Relaxed point defects in Na8Bi7SbO24 (R3)

Each is one defect in a periodic cell, named by the atoms that it adds and removes. Nearby atoms may have rearranged, and its site needn't be the most stable one. Unless it was free, the lattice is the bulk crystal's, which may come from another functional.

Sb in place of one O atom (Bi21Na24O71Sb4, charge +1), loosely relaxed in r2SCAN:
120
Lattice="8.3273 4.8078 0 8.3273 -4.8078 0 0 3.2052 -21.2084" pbc="T T T"
Na 5.524 3.198 -21.105
Na 5.866 6.467 -20.758
Na 2.687 1.677 -20.609
Sb 8.476 1.54 -20.474
O 8.946 5.986 -19.916
O 8.982 3.286 -19.807
O 10.099 0.537 -19.72
O 14.573 3.561 -19.696
O 6.589 4.638 -19.588
O 6.485 1.697 -19.54
O 3.832 3.725 -19.489
O 12.42 5.174 -19.527
Bi 8.325 -1.633 -18.924
Bi 11.332 3.313 -18.849
Sb 8.339 4.818 -18.498
Sb 5.633 0.072 -18.337
Bi 5.611 3.297 -18.291
Sb 11.139 -0.029 -18.071
O 10.077 4.523 -17.636
O 7.357 -0.158 -17.47
O 7.739 6.433 -17.542
O 10.694 1.658 -17.309
O 1.762 3.402 -17.343
O 7.414 3.559 -17.265
O 12.873 3.594 -17.333
O 5.066 1.645 -17.172
O 4.545 4.673 -17.111
Na 2.801 1.484 -16.377
Na 8.439 1.621 -16.318
Na 14.021 1.766 -16.321
Na 8.432 -1.594 -15.568
Na 11.219 3.173 -15.517
Na 5.636 3.199 -15.196
O 3.827 0.235 -14.465
O 9.39 0.246 -14.464
O 6.778 1.418 -14.456
O 3.527 3.107 -14.465
O 6.619 5.077 -14.461
O 9.531 6.231 -14.478
O 12.311 1.451 -14.426
O 9.127 3.098 -14.447
O 14.687 3.104 -14.441
Bi 5.641 -0.016 -13.429
Bi 11.191 -0.01 -13.414
Bi 8.422 4.793 -13.428
Bi 2.857 1.59 -13.106
Bi 8.42 1.584 -13.086
Bi 13.973 1.591 -13.079
O 10.496 -1.532 -12.059
O 12.856 0.131 -12.057
O 4.671 1.342 -12.073
O 7.71 3.279 -12.07
O 13.277 3.285 -12.054
O 10.07 4.96 -12.057
O 7.291 0.15 -12.049
O 10.217 1.32 -12.032
O 15.779 1.324 -12.043
Na 8.41 -1.623 -11.063
Na 11.185 3.184 -11.064
Na 5.632 3.174 -11.049
Na 5.611 -0.031 -10.23
Na 11.163 -0.039 -10.213
Na 8.382 4.774 -10.223
O 1.008 1.808 -9.164
O 6.556 1.798 -9.151
O 12.11 1.806 -9.161
O 3.936 3.01 -9.155
O 9.484 3.011 -9.157
O 6.7 -1.788 -9.143
O 3.54 -0.134 -9.141
O 9.081 -0.137 -9.149
O 6.305 4.672 -9.146
Bi 2.818 1.559 -8.138
Bi 8.376 1.555 -8.136
Bi 13.919 1.553 -8.133
Bi 8.37 -1.652 -7.805
Bi 5.593 3.16 -7.801
Bi 11.141 3.158 -7.805
O 7.244 -3.086 -6.754
O 2.124 0.044 -6.766
O 7.704 0.042 -6.753
O 13.231 0.038 -6.752
O 10.166 -1.916 -6.744
O 4.456 1.74 -6.748
O 10.022 1.726 -6.747
O 7.395 2.889 -6.75
O 12.934 2.875 -6.743
Na 5.589 -0.049 -5.959
Na 11.139 -0.054 -5.77
Na 8.356 4.75 -5.804
Na 2.778 1.544 -4.96
Na 8.358 1.54 -4.95
Na 13.866 1.526 -4.952
O 6.578 -1.449 -3.951
O 6.228 1.517 -3.962
O 3.825 -0.278 -3.939
O 9.091 -3.35 -3.765
O 12.023 -1.45 -3.76
O 14.973 -0.204 -3.819
O 9.297 3.347 -3.788
O 9.415 -0.203 -3.722
O 11.829 1.436 -3.748
Bi 8.304 -1.691 -2.77
Bi 5.543 -0.061 -2.758
Bi 5.543 3.144 -2.796
Bi 11.107 3.133 -2.744
Bi 8.325 4.72 -2.486
Bi 11.101 -0.063 -2.412
O 4.489 -1.384 -1.465
O 7.244 -0.331 -1.473
O 4.904 1.537 -1.502
O 7.212 3.256 -1.457
O 7.589 -3.22 -1.44
O 1.8 -0.306 -1.396
O 12.881 -0.418 -1.334
O 10.517 1.636 -1.329
O 9.87 -1.415 -1.243
Na 8.403 1.528 -0.507
Na 2.82 1.555 -0.5
Na 13.734 1.526 -0.334

Sb in place of one O atom (Bi21Na24O71Sb4, charge +3), loosely relaxed in r2SCAN:
120
Lattice="8.3273 4.8078 0 8.3273 -4.8078 0 0 3.2052 -21.2084" pbc="T T T"
Na 2.752 1.594 -20.789
Na 8.294 1.585 -20.764
Na 13.852 1.595 -20.764
O 9.468 -0.148 -19.732
O 6.216 1.438 -19.712
O 11.767 1.421 -19.727
O 3.65 3.458 -19.713
O 9.203 3.472 -19.74
O 14.759 3.49 -19.738
O 6.693 4.656 -19.732
O 12.234 4.682 -19.71
O 9.014 6.244 -19.708
Bi 8.285 -1.614 -18.766
Bi 5.523 3.191 -18.755
Bi 11.07 3.177 -18.777
Sb 5.52 -0.018 -18.469
Sb 11.063 -0.018 -18.472
Sb 8.29 4.791 -18.482
O 12.774 3.449 -17.451
O 7.654 6.391 -17.465
O 7.203 -0.281 -17.428
O 4.917 1.577 -17.431
O 10.473 1.578 -17.434
O 1.634 3.495 -17.423
O 7.205 3.499 -17.405
O 4.408 4.49 -17.421
O 9.97 4.477 -17.441
Na 2.71 1.58 -16.957
Na 13.832 1.543 -16.636
Na 8.308 1.625 -16.628
Na 8.262 -1.533 -15.669
Na 5.325 3.072 -15.671
Na 11.175 3.159 -15.691
O 9.184 6.022 -14.975
O 3.931 0.234 -14.635
O 9.075 3.026 -14.595
O 6.141 5.008 -14.623
O 3.326 3.11 -14.493
O 14.602 3.217 -14.39
O 9.291 0.072 -14.262
O 12.094 1.511 -14.333
O 6.649 1.622 -14.311
Bi 8.006 4.684 -13.93
Bi 2.506 1.407 -13.623
Bi 5.573 0.106 -13.351
Bi 11.16 -0.053 -13.292
Bi 8.421 1.599 -13.097
Bi 13.831 1.708 -13.143
O 7.482 6.12 -12.396
O 7.946 3.455 -12.165
O 12.871 0.196 -12.014
O 7.201 0.299 -11.968
O 10.165 1.323 -11.968
O 13.186 3.386 -12.012
O 4.556 1.443 -11.852
O 10.587 -1.538 -11.736
Na 5.857 3.271 -11.17
Na 8.276 -1.515 -11.135
Na 11.182 3.02 -10.937
Sb 2.926 1.675 -10.661
Na 5.709 -0.044 -10.081
Na 11.153 0.102 -10.051
Na 8.267 4.828 -10.136
O 6.772 -1.873 -9.238
O 9.048 -0.096 -9.155
O 6.582 1.9 -9.203
O 12.127 1.944 -9.164
O 3.768 2.813 -9.213
O 6.182 4.707 -9.245
O 9.52 3.093 -9.119
O 1.165 1.831 -9.024
O 3.503 0.069 -8.948
Bi 8.389 1.608 -8.104
Bi 13.913 1.595 -8.123
Bi 8.324 -1.583 -7.779
Bi 5.648 3.211 -7.826
Bi 11.151 3.179 -7.705
Bi 2.772 1.578 -7.611
O 13.114 0.041 -6.886
O 7.257 -3.11 -6.807
O 7.577 0.105 -6.818
O 10.038 1.698 -6.76
O 7.435 2.998 -6.796
O 12.992 2.951 -6.748
O 10.076 -1.775 -6.566
O 4.573 1.851 -6.639
O 2.114 -0.033 -6.502
Na 5.586 -0.01 -5.57
Na 11.142 0.026 -5.557
Na 8.299 4.791 -5.554
Na 8.326 1.599 -4.735
Na 13.885 1.62 -4.717
Na 2.757 1.599 -4.366
O 8.951 -3.297 -3.817
O 6.53 -1.327 -3.822
O 12.09 -1.307 -3.821
O 3.918 -0.207 -3.828
O 9.448 -0.171 -3.807
O 14.991 -0.176 -3.813
O 6.231 1.513 -3.803
O 11.782 1.515 -3.812
O 9.286 3.465 -3.805
Bi 8.316 -1.599 -2.758
Bi 5.55 3.204 -2.758
Bi 11.093 3.198 -2.768
Bi 5.546 -0.005 -2.427
Bi 11.098 0.004 -2.425
Bi 8.309 4.808 -2.421
O 7.617 -3.114 -1.405
O 9.991 -1.468 -1.425
O 4.421 -1.447 -1.408
O 7.349 -0.258 -1.393
O 12.904 -0.256 -1.397
O 1.812 -0.232 -1.426
O 4.821 1.687 -1.428
O 10.396 1.693 -1.409
O 7.198 3.362 -1.394
Na 2.759 1.594 -0.391
Na 8.313 1.592 -0.413
Na 13.86 1.603 -0.409

Sb in place of one O atom (Bi21Na24O71Sb4, charge -1), loosely relaxed in r2SCAN:
120
Lattice="8.3273 4.8078 0 8.3273 -4.8078 0 0 3.2052 -21.2084" pbc="T T T"
Na 13.892 1.64 -20.753
Na 2.789 1.641 -20.745
Na 8.338 1.642 -20.743
O 9.539 -0.091 -19.777
O 6.245 1.525 -19.761
O 11.812 1.534 -19.754
O 3.734 3.561 -19.756
O 9.277 3.563 -19.752
O 6.758 4.723 -19.76
O 9.029 6.336 -19.768
O 14.816 3.556 -19.731
O 12.309 4.732 -19.739
Bi 8.36 -1.528 -18.745
Bi 5.59 3.275 -18.743
Bi 11.127 3.279 -18.733
Sb 5.592 0.085 -18.481
Sb 11.134 0.074 -18.51
Sb 8.365 4.89 -18.503
O 7.31 -0.124 -17.485
O 4.97 1.677 -17.455
O 10.505 1.655 -17.475
O 1.749 3.562 -17.467
O 7.31 3.565 -17.452
O 4.495 4.63 -17.475
O 10.053 4.647 -17.464
O 7.708 6.476 -17.498
O 12.842 3.576 -17.447
Na 13.882 1.726 -16.647
Na 2.876 1.766 -16.394
Na 8.454 1.806 -16.338
Na 8.51 -1.274 -15.538
Na 5.515 3.429 -15.532
Na 11.39 3.514 -15.502
O 6.417 5.461 -14.89
O 1.272 1.729 -14.821
O 6.369 -1.209 -14.671
O 3.96 0.594 -14.579
O 12.234 1.697 -14.474
O 9.442 3.131 -14.497
O 6.908 1.947 -14.413
O 3.626 3.312 -14.283
O 9.461 0.319 -14.212
Bi 8.334 5.101 -14.021
Bi 5.719 0.439 -13.512
Bi 14.041 2.003 -13.421
Bi 11.343 0.206 -13.26
Bi 8.625 1.896 -13.079
Bi 2.78 1.743 -13.046
O 15.883 1.778 -12.471
O 13.429 3.602 -12.221
O 7.362 0.582 -12.08
O 13.153 0.559 -12.083
O 4.75 1.563 -12.062
O 10.682 -1.201 -11.88
O 10.391 1.667 -11.892
O 8.239 3.614 -11.64
Na 8.471 -1.222 -11.448
Na 5.529 3.282 -10.974
Na 12.524 2.296 -10.704
Sb 9.979 3.993 -10.712
Na 7.241 5.6 -10.508
Na 5.559 0.028 -10.301
Na 10.93 -0.203 -9.923
O 1.164 0.91 -9.702
O 8.777 -0.122 -9.333
O 14.512 2.609 -9.261
O 6.374 1.756 -9.164
O 3.754 2.774 -9.144
O 9.412 2.931 -9.079
O 3.48 -0.464 -8.991
O 5.982 4.524 -9.01
O 11.818 1.47 -8.769
Bi 2.661 1.316 -8.136
Bi 8.139 1.399 -8.121
Bi 8.14 -1.848 -7.954
Bi 13.697 1.345 -7.823
Bi 5.371 2.955 -7.721
Bi 10.986 2.963 -7.532
O 10.111 -2.113 -6.867
O 7.49 -0.156 -6.85
O 4.338 1.411 -6.769
O 9.748 1.547 -6.678
O 7.22 2.752 -6.728
O 10.21 4.7 -6.707
O 13.024 -0.242 -6.555
O 15.309 1.61 -6.565
O 12.731 2.729 -6.462
Na 5.526 -0.219 -5.671
Na 10.899 -0.249 -5.712
Na 8.134 4.654 -5.695
Na 2.702 1.471 -4.908
Na 8.218 1.489 -4.865
Na 13.798 1.489 -4.72
O 8.959 -3.375 -3.814
O 11.975 -1.471 -3.795
O 6.439 -1.443 -3.789
O 9.368 -0.251 -3.826
O 14.934 -0.258 -3.815
O 3.825 -0.238 -3.806
O 6.171 1.429 -3.814
O 11.703 1.426 -3.821
O 9.219 3.359 -3.817
Bi 8.261 -1.687 -2.775
Bi 5.477 3.122 -2.779
Bi 11.034 3.126 -2.778
Bi 11.032 -0.077 -2.459
Bi 8.267 4.728 -2.457
Bi 5.486 -0.072 -2.441
O 7.576 -3.197 -1.416
O 4.366 -1.514 -1.411
O 9.913 -1.502 -1.407
O 1.751 -0.319 -1.421
O 7.307 -0.314 -1.417
O 12.855 -0.305 -1.433
O 4.812 1.621 -1.401
O 10.356 1.616 -1.414
O 7.141 3.3 -1.414
Na 2.73 1.563 -0.435
Na 8.286 1.566 -0.425
Na 13.832 1.561 -0.408

Sb in place of one O atom (Bi21Na24O71Sb4, charge +2, atomic moments summing to 0.9 μB), loosely relaxed in r2SCAN:
120
Lattice="8.3273 4.8078 0 8.3273 -4.8078 0 0 3.2052 -21.2084" pbc="T T T"
Na 5.514 3.239 -21.102
Na 5.87 6.502 -20.789
Na 2.709 1.668 -20.664
Sb 8.427 1.589 -20.587
O 8.98 3.339 -19.857
O 8.939 6.099 -19.869
O 14.74 3.647 -19.776
O 9.846 0.33 -19.69
O 6.594 4.677 -19.564
O 12.461 5.097 -19.637
O 6.463 1.732 -19.54
O 3.822 3.768 -19.511
Bi 11.339 3.292 -18.914
Bi 8.3 -1.661 -18.769
Sb 8.344 4.798 -18.492
Sb 5.64 0.103 -18.389
Bi 5.605 3.319 -18.27
Sb 11.11 -0.045 -18.105
O 10.115 4.529 -17.699
O 7.351 -0.167 -17.457
O 7.725 6.373 -17.472
O 10.669 1.65 -17.38
O 1.727 3.368 -17.37
O 12.923 3.547 -17.449
O 7.427 3.53 -17.269
O 5.033 1.625 -17.215
O 4.486 4.64 -17.09
Na 2.804 1.458 -16.313
Na 8.439 1.623 -16.267
Na 13.986 1.722 -16.259
Na 11.222 3.154 -15.481
Na 8.43 -1.618 -15.414
Na 5.626 3.177 -15.111
O 3.83 0.228 -14.474
O 9.402 0.25 -14.478
O 6.785 1.386 -14.467
O 3.494 3.09 -14.48
O 9.117 3.088 -14.455
O 6.617 5.075 -14.462
O 9.537 6.199 -14.488
O 12.316 1.429 -14.436
O 14.666 3.092 -14.445
Bi 5.635 -0.03 -13.421
Bi 11.191 -0.021 -13.411
Bi 8.418 4.779 -13.423
Bi 2.852 1.573 -13.099
Bi 8.421 1.572 -13.083
Bi 13.968 1.582 -13.066
O 10.483 -1.543 -12.069
O 7.293 0.132 -12.058
O 12.858 0.108 -12.062
O 4.675 1.345 -12.083
O 7.697 3.266 -12.078
O 13.266 3.276 -12.052
O 10.068 4.941 -12.06
O 10.22 1.315 -12.041
O 15.783 1.322 -12.048
Na 8.408 -1.628 -11.038
Na 5.631 3.165 -11.02
Na 11.18 3.176 -11.042
Na 5.613 -0.036 -10.211
Na 11.161 -0.042 -10.2
Na 8.384 4.773 -10.206
O 1.01 1.81 -9.163
O 12.113 1.807 -9.162
O 3.939 3.012 -9.155
O 9.487 3.01 -9.159
O 6.705 -1.788 -9.146
O 3.541 -0.13 -9.145
O 9.082 -0.134 -9.15
O 6.558 1.797 -9.149
O 6.308 4.674 -9.146
Bi 2.821 1.561 -8.139
Bi 8.377 1.558 -8.137
Bi 13.924 1.557 -8.136
Bi 8.371 -1.649 -7.804
Bi 5.598 3.162 -7.801
Bi 11.145 3.164 -7.808
O 2.133 0.047 -6.764
O 13.241 0.042 -6.752
O 7.243 -3.076 -6.748
O 10.166 -1.915 -6.744
O 7.715 0.045 -6.748
O 10.024 1.736 -6.747
O 4.456 1.75 -6.744
O 7.397 2.89 -6.747
O 12.935 2.877 -6.745
Na 5.592 -0.044 -5.989
Na 11.141 -0.047 -5.811
Na 8.361 4.757 -5.841
Na 13.87 1.539 -4.98
Na 2.791 1.554 -4.987
Na 8.369 1.552 -4.977
O 6.58 -1.439 -3.933
O 3.836 -0.258 -3.93
O 6.256 1.532 -3.935
O 9.113 -3.338 -3.756
O 14.966 -0.171 -3.796
O 9.3 3.352 -3.785
O 12.016 -1.444 -3.728
O 9.424 -0.174 -3.689
O 11.849 1.442 -3.726
Bi 8.316 -1.679 -2.787
Bi 11.114 3.145 -2.754
Bi 5.549 3.159 -2.79
Bi 5.551 -0.043 -2.746
Bi 8.333 4.729 -2.491
Bi 11.112 -0.043 -2.387
O 4.487 -1.358 -1.453
O 4.917 1.557 -1.483
O 7.636 -3.194 -1.418
O 7.257 -0.352 -1.427
O 1.8 -0.313 -1.391
O 7.215 3.284 -1.445
O 12.886 -0.411 -1.305
O 10.527 1.657 -1.31
O 9.865 -1.397 -1.196
Na 2.792 1.543 -0.516
Na 8.407 1.58 -0.532
Na 13.773 1.552 -0.437

Sb in place of one Na atom (Bi21Na23O72Sb4, charge +4), loosely relaxed in r2SCAN:
120
Lattice="8.3273 4.8078 0 8.3273 -4.8078 0 0 3.2052 -21.2084" pbc="T T T"
Na 2.762 1.615 -20.758
Na 8.312 1.605 -20.761
Na 13.875 1.607 -20.755
O 11.8 1.45 -19.654
O 9.228 3.491 -19.661
O 14.787 3.497 -19.654
O 12.268 4.697 -19.655
O 9.493 -0.121 -19.649
O 6.244 1.46 -19.638
O 3.687 3.489 -19.648
O 6.713 4.685 -19.643
O 9.018 6.263 -19.643
Bi 8.321 -1.598 -18.686
Bi 5.546 3.209 -18.674
Bi 11.098 3.209 -18.707
Sb 5.546 0.008 -18.404
Sb 11.1 0.003 -18.407
Sb 8.319 4.811 -18.405
O 10.519 1.6 -17.354
O 12.783 3.511 -17.354
O 9.993 4.51 -17.352
O 7.221 -0.282 -17.341
O 4.961 1.597 -17.328
O 1.687 3.506 -17.342
O 7.233 3.513 -17.328
O 4.44 4.515 -17.328
O 7.729 6.404 -17.342
Na 2.76 1.583 -16.651
Na 8.355 1.612 -16.639
Na 13.861 1.623 -16.622
Na 8.32 -1.597 -15.595
Na 5.544 3.196 -15.56
Na 11.106 3.208 -15.625
O 3.652 0.242 -14.39
O 9.267 0.212 -14.369
O 12.25 1.522 -14.389
O 9.063 3.042 -14.395
O 9.414 6.292 -14.368
O 14.613 3.118 -14.35
O 6.62 1.446 -14.199
O 3.485 3.146 -14.2
O 6.528 5.03 -14.216
Bi 5.442 -0.046 -13.407
Bi 11.11 0.109 -13.415
Bi 8.411 4.741 -13.426
Bi 2.728 1.59 -13.021
Bi 8.348 1.575 -13.025
Bi 13.881 1.635 -13.018
O 12.733 0.187 -11.99
O 4.552 1.308 -11.983
O 10.136 1.325 -11.968
O 7.665 3.299 -12
O 13.19 3.307 -11.967
O 9.952 4.965 -11.975
O 10.07 -1.544 -11.89
O 7.394 -0.121 -11.891
O 15.825 1.646 -11.884
Na 5.542 3.195 -11.065
Na 11.099 3.202 -11.062
Sb 8.32 -1.61 -10.885
Na 5.454 0.026 -10.138
Na 11.168 0.058 -10.146
Na 8.328 4.709 -10.15
O 9.201 -2.833 -9.425
O 6.811 -1.762 -9.427
O 8.935 -0.228 -9.424
O 3.376 -0.095 -9.291
O 6.503 1.867 -9.256
O 12.098 1.921 -9.298
O 9.468 2.971 -9.298
O 3.887 3.034 -9.247
O 6.218 4.706 -9.242
Bi 2.805 1.586 -8.219
Bi 8.297 1.641 -8.224
Bi 13.831 1.563 -8.217
Bi 11.086 3.199 -7.873
Bi 8.312 -1.61 -7.756
Bi 5.534 3.196 -7.818
O 1.949 0.103 -6.953
O 10.007 1.642 -6.954
O 7.187 -3.096 -6.92
O 10.159 -1.846 -6.914
O 7.58 0.11 -6.927
O 13.128 0.096 -6.868
O 4.424 1.708 -6.864
O 7.375 2.968 -6.859
O 12.967 3.031 -6.94
Na 5.519 0.019 -5.625
Na 11.111 -0.006 -5.627
Na 8.291 4.78 -5.627
Na 2.756 1.598 -4.716
Na 8.305 1.607 -4.718
Na 13.845 1.598 -4.716
O 8.957 -3.289 -3.889
O 6.522 -1.322 -3.892
O 12.071 -1.328 -3.877
O 3.881 -0.2 -3.884
O 9.435 -0.203 -3.893
O 14.982 -0.195 -3.876
O 6.191 1.518 -3.874
O 11.734 1.519 -3.881
O 9.296 3.484 -3.883
Bi 8.303 -1.606 -2.803
Bi 5.528 3.2 -2.794
Bi 11.079 3.201 -2.797
Bi 5.527 -0.001 -2.488
Bi 11.078 -0.003 -2.488
Bi 8.302 4.807 -2.487
O 7.601 -3.122 -1.462
O 4.417 -1.451 -1.457
O 9.965 -1.449 -1.458
O 7.336 -0.25 -1.455
O 1.785 -0.243 -1.455
O 12.885 -0.246 -1.451
O 4.826 1.682 -1.456
O 10.374 1.683 -1.461
O 7.194 3.36 -1.451
Na 2.754 1.606 -0.396
Na 8.303 1.598 -0.396
Na 13.856 1.601 -0.396

Sb in place of one Na atom (Bi21Na23O72Sb4, charge +2), loosely relaxed in r2SCAN:
120
Lattice="8.3273 4.8078 0 8.3273 -4.8078 0 0 3.2052 -21.2084" pbc="T T T"
Na 2.76 1.614 -20.744
Na 8.309 1.606 -20.744
Na 13.87 1.607 -20.742
O 9.494 -0.134 -19.662
O 6.229 1.46 -19.652
O 11.784 1.453 -19.664
O 3.692 3.498 -19.661
O 9.236 3.497 -19.671
O 14.792 3.502 -19.666
O 6.715 4.672 -19.657
O 12.269 4.681 -19.666
O 9.003 6.264 -19.658
Bi 8.319 -1.6 -18.674
Bi 5.544 3.208 -18.664
Bi 11.095 3.207 -18.688
Sb 5.544 0.004 -18.409
Sb 11.097 0.002 -18.409
Sb 8.318 4.809 -18.409
O 7.225 -0.271 -17.354
O 10.493 1.596 -17.365
O 1.696 3.49 -17.356
O 12.792 3.493 -17.364
O 10.001 4.531 -17.363
O 7.711 6.4 -17.357
O 4.941 1.593 -17.346
O 7.245 3.493 -17.346
O 4.448 4.534 -17.346
Na 2.762 1.586 -16.486
Na 8.346 1.602 -16.483
Na 13.865 1.624 -16.473
Na 11.109 3.205 -15.562
Na 8.329 -1.602 -15.542
Na 5.556 3.202 -15.509
O 3.697 0.231 -14.408
O 9.256 0.239 -14.4
O 12.23 1.49 -14.407
O 9.065 3.081 -14.403
O 14.601 3.087 -14.39
O 9.453 6.287 -14.397
O 6.648 1.446 -14.292
O 3.486 3.131 -14.297
O 6.532 5.036 -14.3
Bi 5.501 -0.05 -13.416
Bi 11.09 0.062 -13.421
Bi 8.395 4.782 -13.422
Bi 2.778 1.59 -13.039
Bi 8.337 1.609 -13.04
Bi 13.866 1.601 -13.034
O 12.719 0.148 -12.008
O 4.605 1.315 -12.003
O 10.126 1.328 -11.987
O 7.648 3.328 -12.008
O 13.2 3.295 -11.989
O 9.972 4.976 -11.993
O 10.121 -1.538 -11.93
O 7.371 -0.087 -11.931
O 15.814 1.61 -11.926
Na 5.548 3.196 -11.057
Na 11.099 3.201 -11.058
Sb 8.327 -1.608 -10.907
Na 5.461 0.021 -10.162
Na 11.166 0.051 -10.172
Na 8.335 4.72 -10.167
O 9.228 -2.827 -9.373
O 6.804 -1.784 -9.381
O 8.927 -0.208 -9.37
O 3.404 -0.104 -9.254
O 12.077 1.904 -9.263
O 9.464 2.998 -9.26
O 6.495 1.859 -9.243
O 3.889 3.041 -9.237
O 6.23 4.705 -9.237
Bi 2.793 1.59 -8.212
Bi 8.3 1.625 -8.218
Bi 13.846 1.576 -8.217
Bi 5.535 3.203 -7.831
Bi 11.085 3.2 -7.847
Bi 8.313 -1.603 -7.719
O 7.183 -3.097 -6.869
O 10.169 -1.845 -6.861
O 1.98 0.104 -6.898
O 7.571 0.121 -6.876
O 13.141 0.098 -6.854
O 9.99 1.67 -6.899
O 12.952 3.006 -6.891
O 4.421 1.73 -6.845
O 7.368 2.965 -6.846
Na 5.51 0.023 -5.669
Na 11.112 -0.001 -5.671
Na 8.287 4.781 -5.671
Na 2.745 1.596 -4.833
Na 8.298 1.604 -4.835
Na 13.842 1.603 -4.835
O 8.969 -3.29 -3.876
O 6.505 -1.334 -3.881
O 12.052 -1.343 -3.87
O 3.868 -0.182 -3.873
O 9.421 -0.184 -3.88
O 14.968 -0.177 -3.868
O 6.201 1.517 -3.865
O 11.75 1.517 -3.87
O 9.278 3.469 -3.875
Bi 8.297 -1.605 -2.806
Bi 5.521 3.202 -2.802
Bi 11.073 3.202 -2.804
Bi 5.522 -0.002 -2.494
Bi 11.072 -0.003 -2.494
Bi 8.297 4.807 -2.494
O 7.603 -3.122 -1.456
O 4.408 -1.445 -1.452
O 9.957 -1.443 -1.452
O 1.777 -0.249 -1.451
O 4.828 1.684 -1.453
O 10.377 1.685 -1.456
O 7.327 -0.254 -1.45
O 12.877 -0.252 -1.447
O 7.184 3.365 -1.45
Na 2.749 1.605 -0.399
Na 8.299 1.6 -0.399
Na 13.851 1.6 -0.399

Sb in place of one Na atom (Bi21Na23O72Sb4, charge +3, atomic moments summing to 0.8 μB), loosely relaxed in r2SCAN:
120
Lattice="8.3273 4.8078 0 8.3273 -4.8078 0 0 3.2052 -21.2084" pbc="T T T"
Na 2.758 1.613 -20.747
Na 8.307 1.604 -20.749
Na 13.869 1.606 -20.745
O 9.49 -0.131 -19.654
O 11.787 1.449 -19.655
O 3.686 3.493 -19.651
O 9.227 3.493 -19.663
O 14.786 3.498 -19.658
O 12.264 4.685 -19.658
O 6.23 1.458 -19.643
O 6.709 4.675 -19.646
O 9.003 6.261 -19.649
Bi 8.316 -1.601 -18.676
Bi 5.54 3.206 -18.664
Bi 11.091 3.206 -18.693
Sb 5.541 0.003 -18.403
Sb 11.093 0 -18.403
Sb 8.314 4.808 -18.402
O 10.499 1.596 -17.357
O 12.783 3.5 -17.356
O 9.993 4.519 -17.354
O 7.219 -0.279 -17.345
O 4.947 1.592 -17.333
O 1.686 3.496 -17.345
O 7.234 3.501 -17.332
O 4.439 4.523 -17.332
O 7.717 6.4 -17.346
Na 2.757 1.582 -16.547
Na 8.344 1.604 -16.545
Na 13.86 1.623 -16.544
Na 8.323 -1.601 -15.575
Na 11.1 3.203 -15.604
Na 5.548 3.204 -15.542
O 3.667 0.239 -14.406
O 9.254 0.228 -14.383
O 12.24 1.509 -14.402
O 9.064 3.06 -14.394
O 14.606 3.101 -14.376
O 9.432 6.292 -14.38
O 3.478 3.139 -14.254
O 6.529 5.034 -14.258
O 6.635 1.446 -14.248
Bi 5.464 -0.048 -13.424
Bi 11.097 0.09 -13.424
Bi 8.403 4.76 -13.424
Bi 2.753 1.591 -13.028
Bi 8.339 1.593 -13.025
Bi 13.871 1.621 -13.027
O 12.723 0.167 -12.003
O 4.582 1.313 -11.998
O 10.131 1.327 -11.976
O 7.654 3.317 -12
O 13.19 3.305 -11.984
O 9.962 4.971 -11.982
O 10.088 -1.541 -11.903
O 7.384 -0.11 -11.902
O 15.822 1.634 -11.898
Na 5.543 3.2 -11.06
Na 11.094 3.201 -11.059
Sb 8.322 -1.608 -10.895
Na 5.458 0.029 -10.161
Na 11.17 0.053 -10.163
Na 8.333 4.714 -10.162
O 9.213 -2.829 -9.405
O 6.81 -1.771 -9.407
O 8.933 -0.221 -9.403
O 3.392 -0.099 -9.276
O 12.09 1.913 -9.283
O 9.469 2.983 -9.281
O 6.501 1.863 -9.249
O 3.892 3.038 -9.242
O 6.226 4.704 -9.241
Bi 2.803 1.587 -8.219
Bi 8.301 1.633 -8.223
Bi 13.841 1.569 -8.223
Bi 11.088 3.2 -7.862
Bi 5.537 3.201 -7.823
Bi 8.315 -1.605 -7.74
O 7.186 -3.096 -6.898
O 10.168 -1.846 -6.891
O 1.967 0.105 -6.927
O 7.581 0.118 -6.901
O 13.138 0.1 -6.861
O 4.424 1.721 -6.854
O 10.002 1.655 -6.929
O 7.375 2.966 -6.852
O 12.965 3.019 -6.92
Na 5.517 0.023 -5.642
Na 11.114 -0.004 -5.643
Na 8.29 4.782 -5.644
Na 2.754 1.597 -4.774
Na 8.306 1.607 -4.774
Na 13.848 1.602 -4.776
O 8.965 -3.289 -3.886
O 6.52 -1.326 -3.89
O 12.066 -1.334 -3.876
O 3.88 -0.19 -3.881
O 9.433 -0.194 -3.889
O 14.98 -0.186 -3.874
O 6.199 1.518 -3.871
O 11.745 1.519 -3.877
O 9.293 3.48 -3.882
Bi 8.305 -1.605 -2.806
Bi 5.529 3.202 -2.799
Bi 11.081 3.204 -2.802
Bi 5.529 -0.003 -2.492
Bi 11.079 -0.003 -2.493
Bi 8.304 4.808 -2.493
O 7.606 -3.121 -1.462
O 4.418 -1.449 -1.457
O 9.966 -1.446 -1.457
O 7.336 -0.251 -1.455
O 1.785 -0.245 -1.455
O 12.885 -0.249 -1.45
O 4.832 1.683 -1.457
O 10.379 1.684 -1.462
O 7.194 3.363 -1.453
Na 2.756 1.605 -0.396
Na 8.305 1.6 -0.396
Na 13.857 1.601 -0.396
